Relaxed structures: Pm-3n Mo3Si(100) on Fm-3m Cu(100)

1 cell of Mo3Si(100) on 4 of Cu(100), with [001] along [011]; the film is strained by +3.4% and +3.4% in the plane and −1.2% along its normal. The learned potential PET-MAD placed the film on the substrate, for up to three pairs of terminations. DFT then relaxed up to 6 Å on each side of the interface, with the rest of the substrate held and the rest of the film rigid, and the same atoms of each slab alone.

The interface (28 Cu, 15 Mo and 5 Si atoms), relaxed in r2SCAN+rVV10:
48
Lattice="5.0479 0 0 0 5.0479 0 0 0 38.4" pbc="T T F"
Cu 0 2.523 7.689
Cu 2.524 2.523 7.689
Cu 0 5.047 7.689
Cu 2.524 5.047 7.689
Cu 1.261 1.261 9.407
Cu 3.785 1.261 9.407
Cu 1.261 3.784 9.407
Cu 3.785 3.784 9.407
Cu 0.001 0.001 11.184
Cu 2.525 0.001 11.184
Cu 0.001 2.525 11.184
Cu 2.525 2.525 11.184
Cu 1.262 1.262 12.938
Cu 3.786 1.262 12.938
Cu 1.262 3.786 12.938
Cu 3.786 3.786 12.938
Cu 0 0.006 14.696
Cu 2.524 0.007 14.709
Cu 0 2.518 14.695
Cu 2.524 2.516 14.709
Cu 1.245 1.262 16.493
Cu 3.803 1.262 16.493
Cu 1.248 3.786 16.458
Cu 3.799 3.786 16.458
Cu 2.525 2.534 18.215
Cu 2.523 5.037 18.215
Cu 0.001 2.556 18.311
Cu 5.047 5.017 18.31
Mo 1.291 1.261 20.268
Mo 3.756 1.262 20.268
Si 2.524 3.786 20.259
Mo 0 3.785 21.09
Si 0 1.262 22.538
Mo 2.524 0 22.559
Mo 2.524 2.523 22.559
Mo 0 3.785 23.605
Mo 1.256 1.26 24.893
Mo 3.791 1.262 24.893
Si 2.526 3.785 24.894
Mo 0.002 3.786 26.061
Si 0.004 1.265 27.289
Mo 2.526 2.533 27.295
Mo 2.525 5.04 27.292
Mo 0.005 3.785 28.522
Mo 1.273 1.268 29.614
Mo 3.787 1.266 29.614
Si 2.529 3.794 29.787
Mo 0.011 3.77 30.779

The strained slab of Pm-3n Mo3Si(100) alone (15 Mo and 5 Si atoms), relaxed in r2SCAN+rVV10:
20
Lattice="5.0479 0 0 0 5.0479 0 0 0 24" pbc="T T F"
Si 2.522 3.785 6.686
Mo 1.31 1.26 6.836
Mo 3.735 1.262 6.835
Mo 5.046 3.785 7.588
Si 5.046 1.262 9.037
Mo 2.522 2.533 9.052
Mo 2.522 5.038 9.052
Mo 5.047 3.785 10.117
Mo 1.255 1.26 11.393
Mo 3.789 1.262 11.394
Si 2.524 3.785 11.395
Mo 0 3.786 12.561
Si 0.002 1.265 13.79
Mo 2.524 2.533 13.796
Mo 2.524 5.04 13.792
Mo 0.004 3.785 15.022
Mo 1.271 1.268 16.115
Mo 3.786 1.266 16.114
Si 2.528 3.793 16.288
Mo 0.01 3.77 17.28

The interface (28 Cu, 15 Mo and 5 Si atoms), relaxed in r2SCAN+rVV10:
48
Lattice="5.0479 0 0 0 5.0479 0 0 0 35.84" pbc="T T F"
Cu 0 2.523 6.545
Cu 2.524 2.523 6.545
Cu 0 5.047 6.545
Cu 2.524 5.047 6.545
Cu 1.261 1.261 8.263
Cu 3.785 1.261 8.263
Cu 1.261 3.784 8.263
Cu 3.785 3.784 8.263
Cu 0.001 0.001 10.041
Cu 2.525 0.001 10.041
Cu 0.001 2.525 10.041
Cu 2.525 2.525 10.041
Cu 1.262 1.262 11.795
Cu 3.786 1.262 11.795
Cu 1.262 3.786 11.795
Cu 3.786 3.786 11.795
Cu 2.534 2.496 13.527
Cu 0.004 0.021 13.62
Cu 2.526 0.027 13.567
Cu 0.005 2.516 13.556
Cu 1.326 3.707 15.249
Cu 3.68 3.748 15.295
Cu 3.812 1.357 15.407
Cu 1.357 1.332 15.453
Cu 0.042 4.866 16.67
Cu 2.697 0.393 17.419
Cu 3.991 2.91 17.715
Cu 1.524 3.044 17.724
Mo 0.28 0.706 18.781
Si 0.246 3.148 19.821
Mo 2.773 1.82 19.886
Mo 2.78 4.347 19.915
Mo 0.256 0.571 21.075
Si 2.783 0.572 22.261
Mo 1.519 3.093 22.259
Mo 4.053 3.09 22.262
Mo 0.262 0.557 23.483
Mo 2.784 1.818 24.651
Si 0.261 3.083 24.651
Mo 2.786 4.351 24.652
Mo 0.263 0.56 25.899
Si 2.786 0.558 26.982
Mo 1.518 3.083 26.989
Mo 4.051 3.082 26.991
Mo 0.267 0.559 28.419
Mo 2.788 1.865 29.167
Mo 2.794 4.287 29.171
Si 0.267 3.083 29.317

The strained slab of Pm-3n Mo3Si(100) alone (15 Mo and 5 Si atoms), relaxed in r2SCAN+rVV10:
20
Lattice="5.0479 0 0 0 5.0479 0 0 0 24" pbc="T T F"
Mo 0.23 0.565 6.752
Si 0.292 3.09 7.714
Mo 2.809 1.841 7.891
Mo 2.81 4.341 7.891
Mo 0.277 0.567 9.014
Si 2.809 0.567 10.208
Mo 1.534 3.091 10.196
Mo 4.072 3.091 10.199
Mo 0.288 0.566 11.449
Mo 2.808 1.825 12.601
Si 0.284 3.09 12.6
Mo 2.809 4.358 12.601
Mo 0.286 0.567 13.848
Si 2.81 0.565 14.931
Mo 1.541 3.09 14.938
Mo 4.075 3.089 14.94
Mo 0.29 0.566 16.368
Mo 2.812 1.872 17.116
Mo 2.818 4.294 17.12
Si 0.29 3.09 17.266
